Relaxed structures: InOCl on BiTeI

In the stack, the two sheets are strained by up to about 3% to share a cell.

The stack (Bi12Cl26I12In26O26Te12), relaxed in r2SCAN+rVV10:
114
Lattice="12.9099 0 0 -0.0084 14.8938 0 0 0 26.8938" pbc="T T F"
Te 2.151 1.24 6.976
Te 6.454 1.239 6.975
Te 10.758 1.238 6.974
Te -0.003 4.964 6.974
Te 4.301 4.964 6.975
Te 8.602 4.963 6.973
Te 2.148 8.689 6.975
Te 6.451 8.689 6.974
Te 10.754 8.688 6.974
Te -0.006 12.411 6.976
Te 4.299 12.412 6.976
Te 8.6 12.41 6.975
Bi -0.001 -0.001 8.714
Bi 4.303 0 8.715
Bi 8.607 0.001 8.714
Bi 2.152 3.724 8.711
Bi 6.453 3.724 8.714
Bi 10.756 3.724 8.709
Bi -0.003 7.448 8.71
Bi 4.298 7.448 8.712
Bi 8.602 7.448 8.709
Bi 2.145 11.17 8.714
Bi 6.447 11.171 8.715
Bi 10.75 11.171 8.712
I 4.298 2.487 10.82
I 8.596 2.478 10.809
I 12.9 2.49 10.802
I 2.151 6.215 10.8
I 6.451 6.2 10.811
I 10.755 6.201 10.785
I 0.004 9.93 10.807
I 4.302 9.93 10.823
I 8.606 9.921 10.814
I 2.143 13.657 10.825
I 6.446 13.652 10.829
I 10.749 13.652 10.82
Cl 4.778 0.738 14.305
Cl 0.814 1.881 14.319
Cl 9.752 3.042 14.313
Cl 5.771 4.179 14.302
Cl 1.793 5.316 14.319
Cl 10.734 6.475 14.33
Cl 6.761 7.625 14.309
Cl 2.784 8.759 14.303
Cl 11.715 9.908 14.315
Cl 7.746 11.063 14.312
Cl 3.78 12.198 14.302
Cl 12.718 13.341 14.305
Cl 8.742 14.495 14.303
In 0.311 0.168 16.106
In 9.248 1.315 16.104
In 5.276 2.46 16.103
In 1.302 3.607 16.11
In 10.238 4.751 16.113
In 6.265 5.897 16.103
In 2.292 7.047 16.107
In 11.228 8.192 16.112
In 7.254 9.336 16.106
In 3.283 10.482 16.102
In 12.22 11.628 16.106
In 8.247 12.774 16.105
In 4.275 13.917 16.103
O 11.234 0.742 16.72
O 7.262 1.888 16.719
O 3.289 3.034 16.719
O 12.225 4.179 16.72
O 8.251 5.326 16.72
O 4.279 6.47 16.717
O 0.305 7.616 16.72
O 9.241 8.764 16.721
O 5.268 9.908 16.719
O 1.297 11.054 16.719
O 10.234 12.2 16.72
O 6.261 13.345 16.721
O 2.289 14.49 16.72
O 4.78 0.743 17.454
O 0.806 1.889 17.459
O 9.742 3.033 17.458
O 5.77 4.179 17.455
O 1.798 5.327 17.46
O 10.733 6.47 17.462
O 6.759 7.615 17.457
O 2.787 8.764 17.455
O 11.724 9.909 17.459
O 7.752 11.054 17.457
O 3.779 12.2 17.457
O 12.716 13.345 17.456
O 8.743 14.491 17.456
In 6.766 0.168 18.069
In 2.793 1.317 18.068
In 11.73 2.462 18.068
In 7.756 3.607 18.07
In 3.784 4.753 18.069
In 12.72 5.899 18.07
In 8.746 7.044 18.068
In 4.774 8.189 18.068
In 0.801 9.336 18.069
In 9.737 10.481 18.069
In 5.765 11.626 18.068
In 1.793 12.774 18.068
In 10.73 13.919 18.069
Cl 11.234 0.743 19.867
Cl 7.262 1.887 19.866
Cl 3.289 3.036 19.866
Cl 12.224 4.179 19.867
Cl 8.251 5.325 19.866
Cl 4.28 6.471 19.865
Cl 0.303 7.618 19.866
Cl 9.243 8.762 19.866
Cl 5.269 9.907 19.865
Cl 1.297 11.056 19.866
Cl 10.234 12.199 19.866
Cl 6.261 13.343 19.867
Cl 2.288 14.492 19.866
